Relaxed structures from a DFT study of P on Ge's site at the 90° Shockley partial in Ge (Fd-3m)

They can include metastable forms and reference structures, such as a clean host or a free molecule. Learned potentials proposed many of the starting structures, and made any amorphous part.

The defect in the dipole's cell (Ge575P), relaxed in r2SCAN:
576
Lattice="19.6782 -19.7375 0.0104 21.9969 19.7375 -0.0297 0 0 16.0607" pbc="T T T"
Ge 20.508 -16.853 0.017
Ge 22.789 -16.016 0.014
Ge 15.731 -13.571 0.016
Ge 22.696 -13.559 0.011
Ge 18.051 -12.74 0.017
Ge 24.975 -12.693 0.008
Ge 11.009 -10.297 0.016
Ge 18.019 -10.271 0.012
Ge 24.946 -10.251 0.005
Ge 20.342 -9.451 0.01
Ge 20.373 -6.988 0.009
Ge 27.264 -6.996 -0.004
Ge 15.73 -6.158 0.003
Ge 22.698 -6.163 0.005
Ge 29.573 -6.199 0.016
Ge 8.613 -6.144 0.006
Ge 29.608 -3.757 0.034
Ge 36.307 -3.786 0.003
Ge 15.833 -3.689 0.003
Ge 22.805 -3.701 0.005
Ge 3.827 -2.875 0.017
Ge 18.206 -2.878 0.003
Ge 25.137 -2.875 -0.004
Ge 18.523 -0.426 0.008
Ge 1.132 0.419 0.031
Ge 20.856 0.42 -0.012
Ge 35.52 2.803 0.022
Ge 7.673 2.918 -0.006
Ge 21.152 2.872 -0.003
Ge 14.358 3.018 0.013
Ge 30.616 3.587 0.043
Ge 23.499 3.703 -0.003
Ge 37.824 3.698 0.002
Ge 16.661 3.763 0
Ge 30.65 6.09 0.014
Ge 16.722 6.199 0.003
Ge 23.611 6.164 -0.005
Ge 32.999 6.934 -0.009
Ge 19.026 7.005 -0.005
Ge 25.952 6.974 -0.002
Ge 25.983 9.444 -0.006
Ge 12.156 9.455 -0.016
Ge 19.049 9.453 -0.003
Ge 14.457 10.242 0.021
Ge 21.352 10.279 -0.01
Ge 28.316 10.261 0.006
Ge 14.428 12.673 0.048
Ge 21.318 12.735 -0.013
Ge 28.29 12.739 -0.009
Ge 16.707 13.503 0.005
Ge 23.621 13.564 -0.014
Ge 23.522 16.024 -0.016
Ge 18.891 16.849 0.01
Ge 31.927 -2.993 0.142
Ge 3.497 -0.412 0.081
Ge 7.95 0.451 0.069
Ge 13.926 0.64 0.271
Ge 32.463 -0.661 0.682
Ge 11.605 0.648 1.3
Ge 34.781 -0.669 1.738
Ge 11.043 3 1.838
Ge 12.197 -6.082 1.944
Ge 12.233 -3.578 1.872
Ge 24.34 0.409 1.938
Ge 8.721 7.073 1.937
Ge 17.053 -16.849 2.026
Ge 19.347 -16.011 2.026
Ge 19.236 -13.555 2.021
Ge 26.128 -13.522 1.999
Ge 14.506 -12.793 2.023
Ge 21.538 -12.73 2.017
Ge 14.503 -10.296 2.011
Ge 21.502 -10.274 2.013
Ge 28.383 -10.24 1.982
Ge 16.841 -9.462 2.022
Ge 30.7 -9.485 2.001
Ge 9.839 -9.437 2.025
Ge 23.805 -9.439 2.014
Ge 30.69 -7.06 2.01
Ge 16.875 -6.982 2.022
Ge 23.831 -6.988 2.012
Ge 9.844 -6.928 2.01
Ge 19.22 -6.169 2.019
Ge 26.141 -6.169 2.005
Ge 5.03 -3.688 2.031
Ge 19.328 -3.701 2.021
Ge 26.234 -3.717 2.006
P 35.202 -3.028 1.996
Ge 21.677 -2.873 2.01
Ge 28.545 -2.908 2.042
Ge 7.352 -2.827 2.041
Ge 14.677 -2.815 1.989
Ge 21.968 -0.418 1.989
Ge 28.808 -0.449 1.96
Ge 17.493 0.424 2.038
Ge 39.38 0.428 1.992
Ge 4.268 2.89 2.015
Ge 17.72 2.88 2.013
Ge 24.657 2.861 1.991
Ge 34.164 3.535 2.005
Ge 27.051 3.647 1.989
Ge 20.041 3.706 2.008
Ge 6.513 3.772 1.98
Ge 13.272 3.896 1.995
Ge 27.129 6.128 1.995
Ge 34.162 6.058 1.995
Ge 20.147 6.164 2.004
Ge 13.298 6.301 2.009
Ge 29.49 6.923 2.038
Ge 15.608 7.029 2.012
Ge 22.467 6.994 2.002
Ge 29.508 9.427 2.011
Ge 15.611 9.456 2.024
Ge 22.501 9.455 2.001
Ge 17.904 10.27 2.006
Ge 24.822 10.279 2
Ge 17.875 12.712 2.005
Ge 24.797 12.746 1.997
Ge 20.159 13.549 1.998
Ge 27.116 13.581 2
Ge 20.064 15.998 1.991
Ge 22.337 16.851 1.992
Ge 22.024 19.312 2.004
Ge 32.996 -6.29 2.103
Ge 15.18 -0.385 2.082
Ge 4.672 0.438 2.087
Ge 31.709 2.766 2.114
Ge 32.977 -3.853 2.158
Ge 7.085 -0.355 2.194
Ge 31.099 0.361 2.423
Ge 11.744 -0.358 3.604
Ge 35.779 0.327 3.847
Ge 11.129 -2.765 3.908
Ge 38.191 -0.433 3.939
Ge 27.665 0.384 3.939
Ge 9.888 3.853 3.86
Ge 9.872 6.276 3.92
Ge 20.517 -16.847 4.033
Ge 22.796 -16.007 4.033
Ge 15.724 -13.588 4.024
Ge 22.692 -13.557 4.025
Ge 18.046 -12.753 4.027
Ge 24.98 -12.725 4.018
Ge 11.007 -10.304 4.028
Ge 18.02 -10.285 4.023
Ge 24.941 -10.282 4.016
Ge 20.342 -9.461 4.022
Ge 27.234 -9.463 3.998
Ge 13.335 -9.429 4.011
Ge 20.375 -6.999 4.02
Ge 27.236 -7.036 4.009
Ge 13.351 -6.924 3.985
Ge 29.548 -6.303 4.014
Ge 22.694 -6.166 4.018
Ge 8.681 -6.057 4.029
Ge 15.713 -6.13 4.028
Ge 29.593 -3.898 4.009
Ge 36.308 -3.765 4.011
Ge 22.801 -3.709 4.014
Ge 15.789 -3.648 4.034
Ge 8.669 -3.535 4.02
Ge 3.798 -2.884 4.029
Ge 18.184 -2.863 4.031
Ge 25.124 -2.884 4.009
Ge 3.478 -0.42 4.035
Ge 25.351 -0.428 3.983
Ge 1.153 0.429 4.013
Ge 20.874 0.417 4.033
Ge 28.163 2.814 4.033
Ge 35.485 2.809 3.97
Ge 14.296 2.908 3.978
Ge 21.166 2.872 4.012
Ge 7.622 3.016 4.014
Ge 16.607 3.711 4.016
Ge 23.514 3.699 4.001
Ge 37.809 3.678 3.992
Ge 16.7 6.163 4.018
Ge 23.622 6.166 4.004
Ge 32.998 6.924 4.014
Ge 19.009 6.983 4.011
Ge 25.967 6.979 4
Ge 12.159 7.069 4.013
Ge 19.038 9.434 4.01
Ge 12.149 9.487 4.022
Ge 26.002 9.459 4.001
Ge 14.464 10.231 4.041
Ge 21.341 10.268 4.009
Ge 28.34 10.294 4.012
Ge 21.31 12.724 4.007
Ge 28.338 12.79 4.001
Ge 16.705 13.515 4.002
Ge 23.61 13.553 4.002
Ge 23.502 16.01 3.999
Ge 18.889 16.856 3.971
Ge 18.502 -0.411 4.085
Ge 14.037 0.447 4.06
Ge 30.645 6.081 4.078
Ge 14.444 12.651 4.086
Ge 31.825 -2.983 4.194
Ge 30.604 3.576 4.153
Ge 8.05 0.627 4.298
Ge 31.24 -0.635 4.728
Ge 10.361 0.638 5.338
Ge 28.918 -0.642 5.751
Ge 10.922 2.98 5.867
Ge 17.019 -16.861 6.036
Ge 19.323 -16.026 6.039
Ge 19.225 -13.566 6.038
Ge 26.123 -13.511 6.039
Ge 14.553 -12.743 6.032
Ge 21.53 -12.741 6.034
Ge 14.527 -10.264 6.016
Ge 21.493 -10.284 6.032
Ge 28.382 -10.26 6.001
Ge 23.797 -9.456 6.023
Ge 30.682 -9.464 6.038
Ge 9.837 -9.444 6.037
Ge 16.86 -9.447 6.029
Ge 16.89 -6.977 6.024
Ge 23.817 -7.009 6.025
Ge 30.675 -7.044 6.048
Ge 9.844 -6.938 6.032
Ge 19.232 -6.167 6.027
Ge 26.123 -6.204 6.017
Ge 12.192 -6.09 6.009
Ge 26.194 -3.768 6.015
Ge 5.013 -3.71 6.025
Ge 19.343 -3.705 6.025
Ge 12.219 -3.588 5.982
Ge 28.502 -3.023 5.998
Ge 21.69 -2.873 6.024
Ge 35.15 -2.907 6.022
Ge 7.316 -2.823 6.017
Ge 21.987 -0.42 6.034
Ge 34.889 -0.444 5.969
Ge 24.321 0.424 6.014
Ge 39.355 0.415 5.952
Ge 4.272 2.9 6.029
Ge 17.706 2.873 6.025
Ge 24.636 2.876 6.019
Ge 13.233 3.741 5.995
Ge 20.037 3.698 6.017
Ge 27.008 3.686 6.02
Ge 34.317 3.655 6.026
Ge 6.522 3.793 6.042
Ge 34.233 6.135 6.013
Ge 13.267 6.187 6.004
Ge 20.144 6.16 6.017
Ge 27.112 6.156 6.02
Ge 8.732 7.046 5.955
Ge 15.574 6.986 6.027
Ge 22.468 6.983 6.013
Ge 15.593 9.425 6.046
Ge 22.5 9.446 6.014
Ge 29.498 9.451 6.027
Ge 17.889 10.256 6.011
Ge 24.821 10.266 6.011
Ge 17.865 12.705 6.011
Ge 24.79 12.732 6.007
Ge 20.147 13.555 6.009
Ge 27.107 13.562 6.007
Ge 20.033 16.01 6
Ge 22.32 16.853 5.997
Ge 22.04 19.321 5.982
Ge 32.973 -6.272 6.094
Ge 14.632 -2.815 6.068
Ge 6.804 -0.385 6.127
Ge 4.502 0.433 6.068
Ge 17.322 0.428 6.094
Ge 31.989 2.807 6.143
Ge 29.466 6.962 6.053
Ge 32.948 -3.853 6.155
Ge 14.896 -0.347 6.199
Ge 32.613 0.398 6.447
Ge 10.227 -0.39 7.616
Ge 10.848 -2.802 7.915
Ge 27.948 0.346 7.855
Ge 36.043 0.386 7.938
Ge 9.89 3.84 7.909
Ge 20.506 -16.854 8.047
Ge 22.787 -16.017 8.044
Ge 15.737 -13.563 8.047
Ge 22.695 -13.559 8.041
Ge 18.054 -12.735 8.047
Ge 24.974 -12.693 8.038
Ge 11.01 -10.299 8.045
Ge 18.022 -10.268 8.042
Ge 24.946 -10.251 8.035
Ge 13.345 -9.454 8.026
Ge 20.344 -9.449 8.04
Ge 27.247 -9.434 8.009
Ge 13.377 -6.965 8.001
Ge 20.375 -6.986 8.039
Ge 27.266 -6.995 8.026
Ge 15.731 -6.158 8.034
Ge 22.7 -6.162 8.035
Ge 29.572 -6.193 8.05
Ge 8.612 -6.144 8.038
Ge 36.326 -3.797 8.002
Ge 8.524 -3.667 8.027
Ge 15.834 -3.688 8.033
Ge 22.811 -3.701 8.033
Ge 3.817 -2.877 8.044
Ge 18.207 -2.878 8.033
Ge 25.145 -2.877 8.022
Ge 18.524 -0.426 8.038
Ge 25.523 -0.432 7.958
Ge 38.344 -0.434 7.991
Ge 20.857 0.421 8.019
Ge 28.21 2.814 7.986
Ge 35.527 2.823 8.039
Ge 7.673 2.917 8.024
Ge 21.152 2.873 8.029
Ge 14.358 3.019 8.044
Ge 23.499 3.703 8.028
Ge 37.829 3.709 8.031
Ge 16.661 3.764 8.031
Ge 30.651 6.089 8.045
Ge 16.721 6.2 8.034
Ge 23.61 6.164 8.027
Ge 9.864 6.262 7.964
Ge 33 6.931 8.021
Ge 12.163 7.034 8.007
Ge 19.024 7.012 8.023
Ge 25.952 6.975 8.03
Ge 25.982 9.444 8.026
Ge 12.157 9.455 8.016
Ge 19.043 9.463 8.025
Ge 21.349 10.282 8.019
Ge 28.315 10.261 8.038
Ge 21.313 12.739 8.019
Ge 28.289 12.739 8.022
Ge 16.715 13.508 8.014
Ge 23.617 13.566 8.015
Ge 23.508 16.025 8.009
Ge 18.892 16.838 8.015
Ge 29.608 -3.748 8.057
Ge 3.494 -0.413 8.11
Ge 1.129 0.417 8.063
Ge 7.949 0.45 8.1
Ge 30.619 3.589 8.076
Ge 14.456 10.251 8.053
Ge 14.431 12.682 8.09
Ge 31.914 -2.98 8.191
Ge 13.926 0.641 8.302
Ge 32.48 -0.639 8.72
Ge 11.605 0.648 9.33
Ge 34.789 -0.627 9.759
Ge 12.233 -3.578 9.902
Ge 11.043 3 9.868
Ge 26.123 -13.527 10.03
Ge 21.538 -12.731 10.047
Ge 14.504 -10.296 10.042
Ge 21.502 -10.274 10.044
Ge 28.374 -10.25 10.012
Ge 30.688 -9.497 10.031
Ge 23.805 -9.439 10.044
Ge 30.679 -7.079 10.039
Ge 23.832 -6.988 10.043
Ge 9.844 -6.93 10.04
Ge 19.222 -6.168 10.049
Ge 26.141 -6.17 10.035
Ge 12.197 -6.082 9.974
Ge 26.234 -3.718 10.036
Ge 35.216 -3.016 10.038
Ge 21.682 -2.873 10.04
Ge 14.678 -2.815 10.019
Ge 28.805 -0.451 9.995
Ge 21.97 -0.418 10.019
Ge 24.342 0.408 9.968
Ge 39.371 0.422 10.021
Ge 4.264 2.886 10.045
Ge 17.72 2.881 10.043
Ge 24.658 2.86 10.022
Ge 34.172 3.534 10.036
Ge 27.052 3.646 10.019
Ge 20.04 3.711 10.039
Ge 6.509 3.768 10.01
Ge 13.272 3.897 10.025
Ge 27.13 6.127 10.025
Ge 34.164 6.055 10.026
Ge 20.144 6.171 10.034
Ge 13.298 6.301 10.039
Ge 15.608 7.032 10.042
Ge 22.465 6.997 10.033
Ge 8.715 7.066 9.967
Ge 29.508 9.427 10.042
Ge 22.497 9.458 10.031
Ge 17.901 10.282 10.036
Ge 24.819 10.281 10.03
Ge 17.865 12.725 10.035
Ge 24.792 12.748 10.027
Ge 20.151 13.556 10.028
Ge 27.112 13.581 10.03
Ge 20.049 16.005 10.021
Ge 22.326 16.849 10.022
Ge 22.017 19.31 10.034
Ge 17.049 -16.853 10.056
Ge 19.342 -16.013 10.057
Ge 19.235 -13.556 10.051
Ge 14.507 -12.792 10.053
Ge 16.842 -9.461 10.052
Ge 9.84 -9.44 10.056
Ge 16.876 -6.981 10.053
Ge 32.965 -6.284 10.133
Ge 5.021 -3.688 10.06
Ge 19.332 -3.701 10.051
Ge 28.543 -2.911 10.073
Ge 7.345 -2.828 10.071
Ge 15.181 -0.385 10.112
Ge 4.669 0.435 10.117
Ge 17.494 0.424 10.068
Ge 31.714 2.764 10.147
Ge 29.491 6.922 10.07
Ge 15.61 9.459 10.054
Ge 32.955 -3.861 10.191
Ge 7.083 -0.356 10.224
Ge 31.096 0.36 10.451
Ge 11.745 -0.358 11.634
Ge 11.128 -2.764 11.938
Ge 35.764 0.356 11.858
Ge 9.887 3.853 11.89
Ge 24.978 -12.728 12.048
Ge 24.937 -10.285 12.047
Ge 27.23 -9.467 12.028
Ge 13.335 -9.43 12.042
Ge 27.231 -7.04 12.04
Ge 13.352 -6.925 12.015
Ge 29.54 -6.308 12.042
Ge 22.696 -6.166 12.049
Ge 22.803 -3.709 12.045
Ge 8.667 -3.536 12.048
Ge 25.126 -2.884 12.042
Ge 25.35 -0.428 12.015
Ge 38.175 -0.437 11.968
Ge 1.149 0.426 12.042
Ge 27.662 0.382 11.972
Ge 35.49 2.826 12.014
Ge 14.296 2.908 12.008
Ge 21.165 2.873 12.04
Ge 7.622 3.015 12.043
Ge 16.607 3.712 12.046
Ge 23.514 3.699 12.031
Ge 37.812 3.686 12.024
Ge 16.7 6.165 12.047
Ge 23.622 6.166 12.033
Ge 9.871 6.276 11.95
Ge 33 6.921 12.046
Ge 19.006 6.991 12.043
Ge 25.966 6.98 12.03
Ge 12.159 7.069 12.043
Ge 19.033 9.445 12.043
Ge 12.15 9.487 12.05
Ge 26.001 9.46 12.03
Ge 21.338 10.272 12.041
Ge 28.339 10.295 12.041
Ge 21.304 12.729 12.036
Ge 28.336 12.791 12.031
Ge 23.606 13.555 12.034
Ge 23.49 16.012 12.033
Ge 18.897 16.851 12.028
Ge 20.514 -16.85 12.064
Ge 22.793 -16.009 12.063
Ge 15.729 -13.582 12.054
Ge 22.69 -13.559 12.055
Ge 18.049 -12.749 12.057
Ge 11.008 -10.306 12.059
Ge 18.022 -10.283 12.054
Ge 20.343 -9.46 12.052
Ge 20.376 -6.998 12.051
Ge 8.68 -6.058 12.058
Ge 15.713 -6.13 12.058
Ge 29.569 -3.903 12.054
Ge 36.335 -3.774 12.08
Ge 15.79 -3.648 12.064
Ge 3.789 -2.886 12.062
Ge 18.186 -2.864 12.06
Ge 3.475 -0.422 12.066
Ge 18.503 -0.411 12.115
Ge 14.037 0.447 12.09
Ge 20.875 0.417 12.062
Ge 28.164 2.812 12.064
Ge 30.646 6.079 12.11
Ge 14.463 10.239 12.069
Ge 14.447 12.66 12.102
Ge 16.713 13.523 12.053
Ge 31.795 -3.001 12.207
Ge 30.605 3.574 12.183
Ge 8.05 0.627 12.328
Ge 31.239 -0.65 12.754
Ge 10.361 0.638 13.368
Ge 28.919 -0.641 13.783
Ge 10.922 2.98 13.898
Ge 14.527 -10.265 14.047
Ge 28.382 -10.261 14.031
Ge 26.122 -6.204 14.049
Ge 12.192 -6.09 14.039
Ge 12.219 -3.588 14.011
Ge 28.493 -3.02 14.039
Ge 7.316 -2.823 14.046
Ge 34.896 -0.446 13.983
Ge 24.319 0.424 14.044
Ge 39.353 0.414 13.971
Ge 24.635 2.876 14.049
Ge 13.233 3.741 14.025
Ge 20.037 3.698 14.046
Ge 27.007 3.687 14.049
Ge 13.267 6.187 14.034
Ge 20.144 6.16 14.046
Ge 27.111 6.156 14.049
Ge 8.731 7.045 13.986
Ge 22.468 6.983 14.043
Ge 22.5 9.446 14.042
Ge 24.821 10.266 14.041
Ge 24.79 12.733 14.036
Ge 20.147 13.556 14.045
Ge 27.107 13.562 14.038
Ge 20.036 16.012 14.046
Ge 22.323 16.854 14.046
Ge 22.038 19.321 14.014
Ge 17.019 -16.861 14.067
Ge 19.323 -16.027 14.07
Ge 19.224 -13.566 14.068
Ge 26.122 -13.511 14.07
Ge 14.553 -12.744 14.062
Ge 21.529 -12.741 14.065
Ge 21.492 -10.284 14.063
Ge 23.796 -9.457 14.054
Ge 30.681 -9.466 14.066
Ge 9.837 -9.444 14.067
Ge 16.859 -9.448 14.059
Ge 16.89 -6.978 14.054
Ge 23.815 -7.009 14.057
Ge 30.673 -7.046 14.073
Ge 9.844 -6.938 14.061
Ge 32.972 -6.276 14.114
Ge 19.232 -6.167 14.057
Ge 26.188 -3.768 14.055
Ge 5.013 -3.709 14.054
Ge 19.343 -3.706 14.055
Ge 21.689 -2.873 14.054
Ge 35.149 -2.909 14.065
Ge 14.632 -2.815 14.097
Ge 21.985 -0.421 14.063
Ge 4.502 0.433 14.097
Ge 17.322 0.428 14.124
Ge 4.272 2.9 14.059
Ge 17.706 2.872 14.055
Ge 34.316 3.653 14.065
Ge 6.521 3.792 14.072
Ge 34.233 6.134 14.05
Ge 15.574 6.986 14.056
Ge 29.465 6.963 14.082
Ge 15.593 9.426 14.071
Ge 29.498 9.451 14.057
Ge 17.889 10.258 14.056
Ge 17.864 12.707 14.05
Ge 32.946 -3.856 14.16
Ge 6.804 -0.385 14.157
Ge 14.896 -0.347 14.229
Ge 31.989 2.8 14.175
Ge 32.622 0.388 14.47
Ge 10.227 -0.39 15.645
Ge 10.85 -2.802 15.944
Ge 27.946 0.347 15.883
Ge 9.89 3.841 15.939
Ge 27.248 -9.435 16.04
Ge 13.376 -6.965 16.031
Ge 25.52 -0.431 15.989
Ge 38.357 -0.427 16.023
Ge 36.047 0.355 15.965
Ge 28.207 2.815 16.016
Ge 9.864 6.262 15.994
Ge 12.163 7.034 16.038
Ge 13.345 -9.454 16.057
Ge 8.526 -3.667 16.055
